Relaxed crystal structures

MnFe5Al6 (Cmmm), no spin, relaxed in r2SCAN:
{"group": "Cmmm", "cell": {"a": 4.03, "b": 12.093, "c": 5.704}, "sites": [["Mn", "2a", 0, 0, 0], ["Fe", "2d", 0, 0, 0.5], ["Fe", "4i", 0, 0.3371, 0], ["Fe", "4j", 0, 0.3333, 0.5], ["Al", "4l", 0, 0.5, 0.2566], ["Al", "8n", 0, 0.1689, 0.252]]}

Fe6GaAl5 (C2/m), relaxed in r2SCAN:
{"group": "C2/m", "cell": {"a": 6.926, "b": 4.345, "c": 10.227, "beta": 97.03}, "sites": [["Fe", "4i", 0.005, 0, 0.7511], ["Fe", "4i", 0.3335, 0, 0.4177], ["Fe", "4i", 0.3364, 0, 0.9177], ["Ga", "2a", 0, 0, 0], ["Al", "2c", 0, 0, 0.5], ["Al", "4i", 0.3292, 0, 0.1697], ["Al", "4i", 0.3349, 0, 0.6667]]}
